Relaxed point defects in Bi14WO24 (P1)

Each is one defect in a periodic cell, named by the atoms that it adds and removes. Nearby atoms may have rearranged, and its site needn't be the most stable one. Unless it was free, the lattice is the bulk crystal's, which may come from another functional.

Pb in place of one Bi atom (Bi27O48PbW2, charge +1), loosely relaxed in r2SCAN:
78
Lattice="-4.4464 4.3533 -8.6187 4.3207 -4.4281 -8.6546 -8.7793 -8.8181 -0.0147" pbc="T T T"
O -1.304 -1.523 -15.914
O -8.407 -6.945 -15.199
O -4.223 -2.468 -15.099
Bi -6.653 -7.938 -14.425
Bi -3.12 -0.79 -14.351
Bi -5.006 -4.37 -14.305
O -6.09 -6.267 -13.081
O -7.689 -9.06 -12.986
O -3.301 -4.72 -12.959
O -1.849 -1.862 -13.027
O -6.202 -3.461 -12.797
O -4.672 -0.366 -12.827
O -1.841 1.252 -12.811
Pb -7.353 -5.227 -11.742
Bi -5.78 -10.383 -11.6
Bi -2.235 -3.487 -11.619
Bi -0.553 0.178 -11.552
Bi -5.735 -1.589 -11.484
Bi -3.795 -7.022 -11.424
Bi -3.943 1.829 -11.309
O -8.403 -6.821 -10.728
O -3.954 -2.525 -10.69
O 0.457 -2.478 -10.666
O -8.148 -3.368 -10.639
O -2.375 -8.071 -10.051
O -5.022 -8.316 -9.953
O -5.945 -5.546 -10.034
O -11.703 -5.35 -9.96
O -3.018 -5.428 -9.97
O -5.082 0.226 -9.958
O -2.433 0.794 -9.931
W -8.314 -2.856 -8.906
W 0.389 -2.631 -8.885
O -9.521 -1.56 -8.775
Bi -6.528 -7.317 -8.729
Bi -4.47 -4.367 -8.677
Bi -3.516 -9.396 -8.635
Bi -10.279 -6.44 -8.57
Bi 4.253 -4.437 -8.647
Bi -3.441 -0.658 -8.568
Bi -6.477 1.339 -8.634
Bi -1.488 -6.412 -8.546
O 0.105 -4.35 -8.469
O -6.728 -2.286 -8.341
O -0.941 -1.601 -8.267
O 1.972 -2.115 -8.24
O -8.849 -4.247 -7.934
O -5.514 -5.87 -7.406
O -2.463 -8.001 -7.271
O -11.748 -5.368 -7.272
O -2.875 -5.249 -7.285
O -5.13 -8.491 -7.236
O -5.063 0.272 -7.212
O -2.429 0.8 -7.194
O -3.959 -2.546 -6.551
O -8.399 -6.906 -6.547
Bi -4.089 -6.947 -5.926
Bi -4.022 1.827 -5.879
Bi -5.713 -10.324 -5.754
Bi -7.413 -5.179 -5.748
Bi -2.188 -3.489 -5.727
Bi -5.701 -1.574 -5.716
Bi -0.546 0.108 -5.67
O -6.13 -6.338 -4.511
O -4.557 -9.048 -4.43
O -3.254 -4.672 -4.373
O -4.599 -0.314 -4.411
O -1.744 -1.778 -4.319
O -1.747 1.243 -4.343
O -7.674 -9.128 -4.243
O -8.944 -4.719 -4.245
O -6.145 -3.128 -4.108
Bi -6.593 -7.867 -2.954
Bi -4.86 -4.29 -2.883
Bi -2.989 -0.776 -2.945
O -8.347 -6.921 -2.092
O -3.856 -2.581 -2.073
O -1.135 -1.464 -1.319

Pb in place of one Bi atom (Bi27O48PbW2, atomic moments summing to 0.9 μB), loosely relaxed in r2SCAN:
78
Lattice="-4.4464 4.3533 -8.6187 4.3207 -4.4281 -8.6546 -8.7793 -8.8181 -0.0147" pbc="T T T"
O -1.298 -1.513 -15.935
O -8.418 -6.949 -15.17
O -4.187 -2.46 -15.176
Bi -6.646 -7.929 -14.402
Bi -3.121 -0.793 -14.389
Bi -5.007 -4.365 -14.331
O -6.076 -6.233 -13.131
O -1.874 -1.911 -13.098
O -7.681 -9.039 -12.954
O -3.32 -4.74 -12.94
O -6.177 -3.322 -12.921
O -4.661 -0.357 -12.855
O -1.816 1.31 -12.741
Pb -7.4 -5.244 -11.692
Bi -5.761 -10.388 -11.582
Bi -2.251 -3.496 -11.618
Bi -5.75 -1.604 -11.537
Bi -0.566 0.131 -11.525
Bi -3.877 -6.987 -11.367
Bi -3.913 1.819 -11.311
O -3.976 -2.541 -10.708
O 0.44 -2.517 -10.698
O -8.366 -7.007 -10.585
O -8.196 -3.021 -10.639
O -5.036 -8.451 -9.969
O -2.403 -8.053 -10.025
O -5.698 -5.759 -10.015
O -11.684 -5.373 -9.967
O -2.941 -5.387 -9.987
O -5.061 0.259 -9.942
O -2.429 0.771 -9.923
W -8.341 -2.718 -8.875
W 0.402 -2.642 -8.914
Bi -6.493 -7.393 -8.708
Bi -4.459 -4.429 -8.661
Bi 4.278 -4.439 -8.663
Bi -6.481 1.354 -8.652
Bi -3.477 -9.433 -8.627
Bi -10.259 -6.462 -8.561
O -9.544 -1.431 -8.595
Bi -3.473 -0.663 -8.567
Bi -1.465 -6.431 -8.547
O 0.126 -4.355 -8.464
O -6.733 -2.22 -8.294
O 1.998 -2.11 -8.324
O -0.913 -1.599 -8.293
O -8.852 -4.223 -8.058
O -2.454 -8.009 -7.251
O -5.541 -5.883 -7.342
O -11.75 -5.386 -7.277
O -2.867 -5.27 -7.297
O -5.09 -8.523 -7.244
O -5.08 0.281 -7.207
O -2.444 0.776 -7.19
O -8.428 -6.901 -6.54
O -3.967 -2.534 -6.53
Bi -4.081 -6.996 -5.895
Bi -4.041 1.827 -5.885
Bi -5.743 -10.343 -5.758
Bi -7.426 -5.177 -5.757
Bi -2.2 -3.486 -5.73
Bi -5.726 -1.578 -5.701
Bi -0.561 0.099 -5.669
O -4.675 -9.001 -4.477
O -6.157 -6.309 -4.487
O -3.264 -4.662 -4.367
O -4.611 -0.314 -4.407
O -8.969 -4.72 -4.253
O -1.753 -1.779 -4.336
O -1.751 1.215 -4.332
O -7.695 -9.131 -4.248
O -6.158 -3.132 -4.117
Bi -6.571 -7.885 -2.977
Bi -2.989 -0.766 -2.956
Bi -4.883 -4.287 -2.888
O -8.321 -6.924 -2.087
O -3.862 -2.578 -2.083
O -1.136 -1.437 -1.334

Pb in place of one Bi atom (Bi27O48PbW2, charge -1), relaxed in r2SCAN:
78
Lattice="-4.4464 4.3533 -8.6187 4.3207 -4.4281 -8.6546 -8.7793 -8.8181 -0.0147" pbc="T T T"
O -1.238 -1.491 -15.936
O -8.433 -6.992 -15.19
O -4.102 -2.519 -15.168
Bi -6.653 -7.925 -14.369
Bi -3.088 -0.788 -14.371
Bi -4.996 -4.341 -14.343
O -1.84 -1.923 -13.096
O -7.747 -9.127 -13.045
O -6.252 -6.258 -12.984
O -9.13 -4.841 -12.966
O -4.732 -9.15 -12.933
O -3.303 -4.746 -12.934
O -6.1 -3.303 -12.895
O -4.649 -0.35 -12.874
O -1.868 1.174 -12.845
Bi -5.777 -10.385 -11.567
Bi -7.458 -5.241 -11.577
Bi -2.248 -3.515 -11.598
Bi -0.594 0.074 -11.571
Bi -5.739 -1.593 -11.543
Bi -3.96 -6.982 -11.306
Bi -3.939 1.812 -11.302
O -8.379 -7.032 -10.73
O -8.324 -2.552 -10.684
O -3.935 -2.494 -10.705
O 0.429 -2.547 -10.693
O -5.043 -8.533 -9.993
O -2.422 -8.022 -10.003
O -5.574 -5.908 -10
O -11.674 -5.403 -9.965
O -2.934 -5.365 -10.007
O -2.421 0.743 -9.966
O -5.059 0.294 -9.947
W -8.365 -2.691 -8.902
W 0.401 -2.639 -8.907
Bi -3.458 -9.433 -8.571
Bi -6.45 -7.458 -8.624
Bi -10.23 -6.488 -8.581
Bi -1.48 -6.426 -8.585
Bi -4.486 -4.457 -8.626
Bi -3.478 -0.668 -8.583
Bi -6.461 1.389 -8.624
O -8.643 -4.407 -8.465
O -6.791 -10.889 -8.351
O 0.171 -4.344 -8.42
O -6.779 -2.142 -8.294
O -9.687 -1.673 -8.268
O -0.93 -1.61 -8.292
O -5.075 -8.569 -7.274
O -2.36 -8.023 -7.271
O -5.653 -5.839 -7.338
O -11.657 -5.35 -7.283
O -2.857 -5.205 -7.338
O -5.068 0.307 -7.23
O -2.437 0.772 -7.213
O -8.443 -6.9 -6.548
O -3.963 -2.516 -6.547
Bi -3.996 1.835 -5.868
Bi -5.746 -10.37 -5.751
Bi -7.451 -5.16 -5.76
Pb -3.998 -6.941 -5.739
Bi -2.188 -3.45 -5.746
Bi -5.731 -1.554 -5.711
Bi -0.565 0.104 -5.68
O -6.29 -6.221 -4.369
O -4.579 -0.292 -4.435
O -1.768 1.217 -4.358
O -7.688 -9.121 -4.275
O -3.19 -4.579 -4.303
O -1.739 -1.765 -4.332
O -6.126 -3.157 -4.227
Bi -6.609 -7.873 -2.971
Bi -2.979 -0.743 -2.958
Bi -4.888 -4.247 -2.922
O -8.387 -7.002 -2.081
O -3.916 -2.508 -2.085
O -1.126 -1.411 -1.336
Bi -8.774 -8.811 -0.017

As in place of one W atom (AsBi28O48W, charge -1), loosely relaxed in r2SCAN:
78
Lattice="-4.4464 4.3533 -8.6187 4.3207 -4.4281 -8.6546 -8.7793 -8.8181 -0.0147" pbc="T T T"
O -1.236 -1.5 -15.949
O -8.433 -7.031 -15.211
O -4.098 -2.506 -15.191
Bi -6.65 -7.933 -14.378
Bi -3.082 -0.757 -14.427
Bi -4.973 -4.321 -14.333
O -1.817 -1.886 -13.114
O -7.701 -9.15 -13.031
O -6.229 -6.256 -12.995
O -6.171 -3.235 -12.988
O -3.318 -4.719 -12.916
O -4.646 -0.328 -12.9
O -1.826 1.189 -12.856
Bi -5.8 -10.417 -11.553
Bi -7.462 -5.223 -11.625
Bi -2.199 -3.463 -11.604
Bi -5.722 -1.569 -11.559
Bi -0.57 0.05 -11.568
Bi -3.917 -6.974 -11.304
Bi -3.923 1.799 -11.306
O -8.354 -7.015 -10.76
O -8.33 -2.552 -10.668
O -3.942 -2.492 -10.712
O 0.301 -2.602 -10.485
O -5.044 -8.524 -9.982
O -2.408 -8.017 -9.991
O -5.554 -5.878 -9.973
O -11.667 -5.401 -9.975
O -2.888 -5.339 -9.975
O -5.038 0.275 -9.976
O -2.389 0.735 -9.975
W -8.376 -2.666 -8.887
As 0.256 -2.695 -8.772
Bi -4.47 -13.231 -8.682
Bi -6.46 -7.447 -8.656
Bi -3.424 -9.42 -8.603
Bi -10.228 -6.481 -8.592
Bi -1.39 -6.332 -8.58
Bi -4.454 -4.447 -8.634
Bi -3.389 -0.717 -8.583
Bi -6.428 1.354 -8.642
O -8.644 -4.375 -8.423
O 0.014 -4.342 -8.3
O -6.794 -2.11 -8.279
O -9.703 -1.634 -8.272
O -1.061 -1.76 -8.179
O 1.745 -2.166 -8.13
O -5.045 -8.496 -7.262
O -5.563 -5.875 -7.304
O -11.66 -5.35 -7.298
O -2.896 -5.306 -7.276
O -2.42 -7.994 -7.225
O -5.04 0.299 -7.233
O -2.407 0.769 -7.22
O -8.426 -6.912 -6.554
O -3.954 -2.493 -6.56
Bi -3.982 -6.966 -5.905
Bi -3.998 1.836 -5.887
Bi -5.752 -10.393 -5.778
Bi -7.447 -5.183 -5.738
Bi -2.173 -3.426 -5.745
Bi -5.714 -1.533 -5.711
Bi -0.568 0.077 -5.702
O -4.604 -9.108 -4.463
O -6.191 -6.281 -4.448
O -3.249 -4.629 -4.378
O -4.584 -0.264 -4.416
O -7.657 -9.144 -4.304
O -1.763 -1.758 -4.33
O -1.758 1.201 -4.347
O -9.013 -4.756 -4.241
O -6.139 -3.14 -4.209
Bi -6.588 -7.893 -2.995
Bi -4.865 -4.23 -2.932
Bi -2.975 -0.685 -2.929
O -8.353 -6.992 -2.102
O -3.935 -2.473 -2.082
O -1.111 -1.428 -1.346

As in place of one W atom (AsBi28O48W, charge +1), loosely relaxed in r2SCAN:
78
Lattice="-4.4464 4.3533 -8.6187 4.3207 -4.4281 -8.6546 -8.7793 -8.8181 -0.0147" pbc="T T T"
O -1.177 -1.544 -15.918
O -8.377 -6.948 -15.197
O -4.071 -2.525 -15.189
Bi -6.638 -7.916 -14.4
Bi -5.028 -4.322 -14.404
Bi -3.051 -0.825 -14.378
O -7.712 -9.143 -13.079
O -6.187 -6.277 -12.96
O -9.021 -4.765 -13.049
O -3.322 -4.73 -12.959
O -6.15 -3.244 -12.993
O -1.779 -1.959 -13.004
O -4.597 -0.322 -12.889
O -1.762 1.21 -12.808
O -4.61 -9.128 -12.735
O -0.553 -4.687 -12.721
Bi -2.208 -3.569 -11.654
Bi -7.406 -5.197 -11.614
Bi -5.698 -1.58 -11.596
Bi -5.801 -10.434 -11.488
Bi -0.504 0.082 -11.523
Bi -4.025 -7.207 -11.443
Bi -3.886 1.752 -11.264
O -8.298 -6.978 -10.728
O -3.768 -2.494 -10.746
O -0.444 -2.876 -10.575
O -8.148 -2.495 -10.627
O -5.121 -8.594 -10.036
O -2.489 -7.906 -9.953
O -2.585 -4.975 -10.044
O -2.343 0.709 -9.97
O -5.361 -5.916 -9.932
O -11.686 -5.425 -9.945
O -5 0.264 -9.929
As -0.002 -2.753 -8.872
W -8.393 -2.642 -8.862
O 1.466 -1.948 -8.896
Bi -6.441 -7.398 -8.662
Bi -1.332 -6.299 -8.665
Bi -4.4 -4.395 -8.663
Bi -3.407 -9.411 -8.579
Bi -10.181 -6.462 -8.583
Bi -6.395 1.291 -8.56
O -8.644 -4.369 -8.465
Bi -3.364 -0.73 -8.542
O -9.815 -1.659 -8.389
O 0.145 -4.343 -8.268
O -6.92 -2.041 -8.052
O -1.228 -1.923 -8.05
O -2.921 -5.362 -7.383
O -5.022 -8.436 -7.285
O -5.596 -5.773 -7.262
O -11.635 -5.345 -7.271
O -2.37 -8.022 -7.183
O -2.369 0.784 -7.231
O -4.995 0.257 -7.141
O -8.43 -6.894 -6.541
O -3.976 -2.512 -6.452
Bi -3.978 -6.923 -5.949
Bi -3.888 1.901 -5.885
Bi -5.71 -10.378 -5.7
Bi -7.394 -5.174 -5.735
Bi -2.177 -3.4 -5.685
Bi -5.758 -1.535 -5.655
Bi -0.534 0.101 -5.684
O -6.167 -6.271 -4.413
O -1.745 1.218 -4.372
O -7.588 -9.134 -4.315
O -1.871 -1.734 -4.308
O -3.139 -4.675 -4.241
O -6.144 -3.249 -4.233
Bi -6.586 -7.876 -2.972
Bi -4.864 -4.271 -2.906
Bi -2.976 -0.719 -2.808
O -8.37 -7.029 -2.07
O -3.965 -2.483 -2.028
O -1.148 -1.455 -1.321
Bi -0.016 -0.017 -0.033

As in place of one W atom (AsBi28O48W, atomic moments summing to 0.9 μB), loosely relaxed in r2SCAN:
78
Lattice="-4.4464 4.3533 -8.6187 4.3207 -4.4281 -8.6546 -8.7793 -8.8181 -0.0147" pbc="T T T"
O -1.203 -1.514 -15.915
O -8.372 -6.942 -15.185
O -4.032 -2.528 -15.158
Bi -6.641 -7.922 -14.394
Bi -4.996 -4.317 -14.385
Bi -3.055 -0.772 -14.396
O -7.714 -9.152 -13.076
O -9.047 -4.784 -13.02
O -3.282 -4.776 -13.024
O -6.121 -3.252 -12.97
O -1.757 -1.852 -13.038
O -6.185 -6.298 -12.945
O -0.387 -4.698 -12.898
O -4.586 -0.331 -12.845
O -1.776 1.212 -12.815
O -4.607 -9.13 -12.726
Bi -7.414 -5.221 -11.603
Bi -2.211 -3.534 -11.646
Bi -5.696 -1.589 -11.551
Bi -5.798 -10.43 -11.487
Bi -0.531 0.064 -11.542
Bi -4.018 -7.18 -11.42
Bi -3.907 1.747 -11.269
O -8.302 -7.002 -10.724
O -8.222 -2.533 -10.654
O -3.903 -2.538 -10.691
O -0.256 -2.838 -10.528
O -5.124 -8.588 -10.021
O -2.487 -7.941 -9.961
O -11.669 -5.406 -9.959
O -2.692 -5.092 -9.99
O -2.356 0.718 -9.971
O -5.425 -5.921 -9.927
O -5.015 0.263 -9.933
W -8.408 -2.657 -8.882
As 0.087 -2.749 -8.825
Bi -1.372 -6.31 -8.655
Bi -4.411 -4.412 -8.67
O 1.597 -2.023 -8.682
Bi -3.422 -9.416 -8.565
Bi -6.459 -7.423 -8.647
Bi -10.197 -6.464 -8.583
Bi -6.408 1.322 -8.572
O -8.6 -4.387 -8.455
Bi -3.372 -0.726 -8.529
O -9.842 -1.712 -8.37
O 0.105 -4.353 -8.23
O -6.926 -2.002 -8.138
O -1.152 -1.869 -8.06
O -5.036 -8.453 -7.267
O -11.645 -5.339 -7.282
O -2.924 -5.349 -7.326
O -2.394 -8.009 -7.2
O -5.599 -5.809 -7.247
O -5.013 0.285 -7.172
O -2.381 0.786 -7.221
O -8.449 -6.879 -6.532
O -3.921 -2.467 -6.522
Bi -3.981 -6.903 -5.937
Bi -3.938 1.9 -5.868
Bi -5.725 -10.373 -5.709
Bi -7.404 -5.172 -5.729
Bi -2.163 -3.406 -5.723
Bi -5.732 -1.531 -5.681
Bi -0.549 0.103 -5.692
O -6.173 -6.264 -4.413
O -1.747 1.22 -4.36
O -7.587 -9.127 -4.338
O -3.232 -4.641 -4.342
O -1.814 -1.75 -4.319
O -6.159 -3.22 -4.231
Bi -6.584 -7.886 -2.98
Bi -4.868 -4.253 -2.924
Bi -2.979 -0.699 -2.876
O -8.381 -7.04 -2.079
O -3.982 -2.458 -2.067
O -1.114 -1.457 -1.314
Bi -0.011 -0.004 -0.04

Pd in place of one Bi atom (Bi27O48PdW2, charge -1), loosely relaxed in r2SCAN:
78
Lattice="-4.4464 4.3533 -8.6187 4.3207 -4.4281 -8.6546 -8.7793 -8.8181 -0.0147" pbc="T T T"
Bi -8.913 -8.881 -17.17
O -1.281 -1.52 -15.966
O -3.961 -2.573 -15.321
O -8.563 -7.182 -15.113
Bi -3.085 -0.856 -14.47
Bi -4.973 -4.322 -14.41
Bi -6.666 -7.949 -14.266
O -6.116 -2.956 -13.338
O -8.514 -4.659 -13.18
O -1.85 -1.999 -13.184
O -6.041 -6.176 -13.008
O -3.448 -4.698 -12.83
O -7.627 -8.984 -12.693
O -10.424 -7.203 -12.465
Pd -7.183 -5.208 -11.705
Bi -5.792 -10.331 -11.608
Bi -2.26 -3.46 -11.614
Bi -5.741 -1.51 -11.634
Bi -4.148 -6.769 -11.435
Bi -0.66 0.043 -11.404
Bi -3.866 2.016 -11.325
O -3.867 -2.31 -10.809
O 0.596 -2.458 -10.55
O -8.191 -4.021 -10.386
O -5.814 -5.789 -10.237
O -5.154 0.234 -10.064
O -5.041 -8.462 -10.025
O -2.377 -7.985 -10.038
O -3.051 -5.354 -10.012
O -8.513 -7.663 -9.872
O -11.701 -5.314 -9.917
O -2.531 0.841 -9.89
O -9.413 -1.656 -9.189
W -8.286 -3.011 -8.914
Bi -3.457 -9.389 -8.758
W 0.337 -2.583 -8.782
Bi -6.512 -7.418 -8.69
Bi -1.502 -6.373 -8.707
Bi -3.552 -0.671 -8.689
Bi -6.509 1.388 -8.729
Bi -10.185 -6.525 -8.548
Bi -4.493 -4.326 -8.547
O -6.675 -2.422 -8.419
O -1.259 -1.88 -8.388
O 0.35 -4.322 -8.345
O -7.132 -10.558 -7.935
O -8.96 -4.034 -7.62
O -5.661 -5.709 -7.432
O -4.912 -8.496 -7.252
O -2.311 -7.979 -7.325
O -2.867 -5.225 -7.331
O -5.074 0.32 -7.302
O -11.755 -5.352 -7.169
O -2.382 0.735 -7.214
O -8.377 -6.934 -6.59
O -4.052 -2.658 -6.584
Bi -4.016 1.765 -5.931
Bi -3.776 -7.087 -5.833
Bi -7.37 -5.185 -5.751
Bi -5.74 -1.605 -5.764
Bi -2.17 -3.477 -5.733
Bi -0.529 0.111 -5.674
Bi -5.528 -10.225 -5.602
O -4.596 -0.345 -4.493
O -6.151 -6.302 -4.411
O -9.105 -4.729 -4.395
O -0.244 -4.661 -4.38
O -1.788 -1.748 -4.36
O -1.749 1.228 -4.361
O -3.163 -4.614 -4.285
O -6.134 -3.161 -4.287
O -7.765 -9.04 -4.1
Bi -2.992 -0.714 -2.975
Bi -6.584 -7.782 -2.867
Bi -4.938 -4.233 -2.927
O -3.972 -2.472 -2.105
O -8.221 -6.719 -2.043
O -1.147 -1.381 -1.355

Pd in place of one Bi atom (Bi27O48PdW2, charge +1), loosely relaxed in r2SCAN:
78
Lattice="-4.4464 4.3533 -8.6187 4.3207 -4.4281 -8.6546 -8.7793 -8.8181 -0.0147" pbc="T T T"
O -1.288 -1.536 -15.925
O -8.501 -7.115 -15.258
O -4.253 -2.494 -15.069
Bi -6.66 -7.936 -14.386
Bi -5.034 -4.392 -14.303
Bi -3.134 -0.816 -14.321
O -8.688 -4.736 -13.164
O -1.842 -1.953 -13.094
O -7.696 -9.111 -12.988
O -6.212 -6.24 -13.018
O -3.362 -4.733 -12.853
O -4.713 -0.425 -12.854
O -1.781 1.219 -12.864
O -6.242 -3.517 -12.77
Pd -7.229 -5.124 -11.799
Bi -5.782 -10.347 -11.658
Bi -9.216 -8.472 -11.552
Bi -2.23 -3.476 -11.583
Bi -5.738 -1.593 -11.45
Bi -3.88 -6.835 -11.422
Bi -3.948 1.931 -11.267
O -8.161 -6.679 -10.914
O -3.893 -2.437 -10.684
O -8.182 -3.74 -10.565
O 0.558 -2.284 -10.532
O -5.808 -5.56 -10.31
O -5.068 -8.322 -10.019
O -2.423 -7.989 -10.018
O -2.989 -5.371 -9.975
O -5.096 0.226 -9.968
O -11.751 -5.33 -9.896
O -2.419 0.838 -9.908
Bi -6.565 -7.193 -8.962
O -9.408 -1.597 -9.02
W -8.272 -2.96 -8.949
W 0.381 -2.632 -8.784
Bi -3.546 -9.357 -8.71
Bi -6.495 1.334 -8.66
O 0.082 -4.385 -8.582
Bi 4.229 -4.399 -8.552
Bi -4.424 -4.305 -8.611
Bi -3.425 -0.628 -8.599
Bi -10.287 -6.402 -8.457
Bi -1.479 -6.42 -8.531
O -6.657 -2.407 -8.445
O -0.992 -1.681 -8.138
O 1.91 -2.226 -7.95
O -8.893 -4.154 -7.772
O -5.56 -5.843 -7.567
O -5.111 -8.497 -7.279
O -2.862 -5.228 -7.29
O -2.421 -8.036 -7.222
O -11.723 -5.301 -7.214
O -5.06 0.279 -7.232
O -2.426 0.824 -7.177
O -8.513 -6.892 -6.573
O -4.017 -2.649 -6.524
Bi -4.081 -7.09 -5.908
Bi -7.428 -5.234 -5.786
Bi -4.085 1.783 -5.831
Bi -5.616 -10.315 -5.737
Bi -2.201 -3.529 -5.671
Bi -5.725 -1.597 -5.734
Bi -0.561 0.092 -5.63
O -6.174 -6.48 -4.585
O -4.598 -0.311 -4.462
O -9.062 -4.727 -4.424
O -3.218 -4.681 -4.257
O -1.777 -1.768 -4.303
O -1.774 1.181 -4.279
O -7.759 -9.138 -4.112
O -6.153 -3.072 -4.119
Bi -6.621 -7.84 -2.902
Bi -4.91 -4.252 -2.865
Bi -3.007 -0.756 -2.925
O -8.274 -6.748 -2.096
O -3.875 -2.578 -2.043
O -1.169 -1.454 -1.334

Pd in place of one Bi atom (Bi27O48PdW2, charge +3), loosely relaxed in r2SCAN:
78
Lattice="-4.4464 4.3533 -8.6187 4.3207 -4.4281 -8.6546 -8.7793 -8.8181 -0.0147" pbc="T T T"
O -1.339 -1.522 -15.938
O -8.542 -7.028 -15.235
O -4.327 -2.489 -15.016
Bi -6.677 -7.937 -14.391
Bi -3.16 -0.815 -14.332
Bi -5.047 -4.395 -14.244
O -7.744 -9.163 -13.062
O -1.825 -1.896 -13.063
O -6.255 -6.275 -13.006
O -8.731 -4.688 -13.032
O -1.758 1.31 -12.987
O -3.35 -4.731 -12.871
O -6.245 -3.567 -12.694
O -4.637 -0.396 -12.729
Pd -7.252 -5.171 -11.755
Bi -5.704 -10.403 -11.722
Bi -2.231 -3.473 -11.598
Bi -0.458 0.302 -11.628
Bi -3.834 -6.899 -11.435
Bi -5.746 -1.634 -11.43
Bi -4.049 1.746 -11.288
O -8.189 -6.749 -10.918
O -3.936 -2.529 -10.644
O -8.212 -3.823 -10.496
O -5.855 -5.6 -10.292
O -2.381 -8.014 -10.05
O -2.997 -5.386 -9.996
O -11.764 -5.314 -10.008
O 0.951 -1.894 -10.026
O -5.12 0.204 -9.987
O -5.006 -8.307 -9.907
O -2.464 0.817 -9.949
O -9.537 -1.639 -9.077
Bi -6.624 -7.239 -9.007
W -8.349 -2.954 -8.928
Bi -3.483 -9.372 -8.689
Bi 4.211 -4.446 -8.691
Bi -4.461 -4.346 -8.688
Bi -10.318 -6.361 -8.577
Bi -1.491 -6.406 -8.554
Bi -3.423 -0.657 -8.571
Bi -6.513 1.31 -8.637
O 0.177 -4.254 -8.533
W 0.453 -2.498 -8.427
O -6.755 -2.341 -8.429
O -1.076 -1.678 -7.999
O -8.96 -4.117 -7.714
O -5.476 -6 -7.605
O -2.511 -7.986 -7.312
O -11.781 -5.326 -7.309
O -2.886 -5.211 -7.314
O -5.025 0.301 -7.263
O -2.354 0.816 -7.204
O -5.2 -8.688 -7.065
O 1.688 -2.161 -7.134
O -8.511 -6.852 -6.643
O -3.989 -2.583 -6.554
Bi -4.114 -6.913 -5.956
Bi -4.096 1.852 -5.874
Bi -7.433 -5.193 -5.826
Bi -0.61 0.157 -5.795
Bi -2.219 -3.505 -5.697
Bi -5.716 -1.579 -5.732
Bi -5.554 -10.234 -5.644
O -7.212 -9.223 -4.66
O -6.109 -6.374 -4.601
O -9.044 -4.663 -4.473
O -3.27 -4.748 -4.378
O -4.625 -0.289 -4.432
O -1.767 1.205 -4.36
O -1.785 -1.776 -4.308
O -6.171 -3.086 -4.141
Bi -6.474 -7.919 -3.049
Bi -4.896 -4.266 -2.898
Bi -3.017 -0.763 -2.95
O -8.269 -6.987 -2.334
O -3.865 -2.57 -2.086
O -1.161 -1.522 -1.333

Pd in place of one Bi atom (Bi27O48PdW2, charge -3), loosely relaxed in r2SCAN:
78
Lattice="-4.4464 4.3533 -8.6187 4.3207 -4.4281 -8.6546 -8.7793 -8.8181 -0.0147" pbc="T T T"
O -1.279 -1.426 -15.902
O -3.848 -2.77 -15.217
O -8.172 -6.766 -15.116
Bi -6.493 -7.905 -14.369
Bi -3.116 -0.808 -14.36
Bi -5.051 -4.352 -14.306
O -7.696 -9.152 -13.154
O -6.162 -2.905 -13.235
O -1.853 -1.896 -13.097
O -2.126 1.014 -13.139
O -5.871 -6.46 -12.889
O -3.385 -4.801 -12.819
O -4.689 -0.284 -12.764
Bi -0.604 0.199 -11.744
Bi -5.713 -10.399 -11.558
Pd -8.612 -6.025 -11.56
Bi -2.249 -3.514 -11.594
Bi -4.215 -6.877 -11.507
Bi -5.811 -1.614 -11.527
Bi -4.055 1.702 -11.411
O -4.022 -2.578 -10.776
O -8.489 -2.398 -10.588
O 0.441 -2.35 -10.644
O -8.252 -7.442 -10.106
O -2.461 0.72 -10.066
O -5.076 -8.584 -10.013
O -11.75 -5.375 -10.033
O -5.121 0.313 -9.978
O -2.312 -8.048 -9.938
O -5.438 -5.859 -9.908
O -2.743 -5.23 -9.944
W -8.223 -2.7 -8.851
W 0.31 -2.613 -8.883
Bi -10.199 -6.483 -8.801
Bi -6.441 -7.387 -8.667
Bi -1.404 -6.452 -8.711
Bi -3.444 -9.411 -8.608
Bi -4.386 -4.417 -8.612
O 0.402 -4.38 -8.608
Bi -3.518 -0.642 -8.611
O -6.481 -2.483 -8.506
Bi -6.52 1.437 -8.532
O -8.76 -4.345 -8.413
O -1.254 -1.97 -8.287
O 1.681 -1.805 -8.079
O -9.173 -1.509 -7.922
O -11.721 -5.379 -7.359
O -4.937 -8.503 -7.258
O -5.058 0.354 -7.258
O -2.398 0.763 -7.302
O -2.37 -7.999 -7.247
O -5.525 -5.745 -7.209
O -2.817 -5.325 -7.234
O -8.372 -6.912 -6.576
O -3.934 -2.447 -6.505
Bi -3.835 -6.91 -5.853
Bi -3.895 1.97 -5.948
Bi -7.348 -5.156 -5.759
Bi -0.514 0.147 -5.757
Bi -5.598 -10.278 -5.724
Bi -2.199 -3.461 -5.706
Bi -5.733 -1.527 -5.729
O -7.616 -9.086 -4.396
O -3.282 -4.667 -4.378
O -6.167 -3.216 -4.385
O -4.667 -0.346 -4.358
O -1.724 1.229 -4.43
O -4.675 -8.923 -4.349
O -6.18 -6.187 -4.346
O -8.946 -4.727 -4.221
O -1.773 -1.869 -4.212
Bi -6.482 -7.962 -3.006
Bi -4.998 -4.267 -2.968
Bi -3.014 -0.745 -2.92
O -8.356 -7.04 -2.084
O -4.035 -2.465 -2.109
O -1.202 -1.375 -1.32
Bi -8.782 -8.804 -0.107
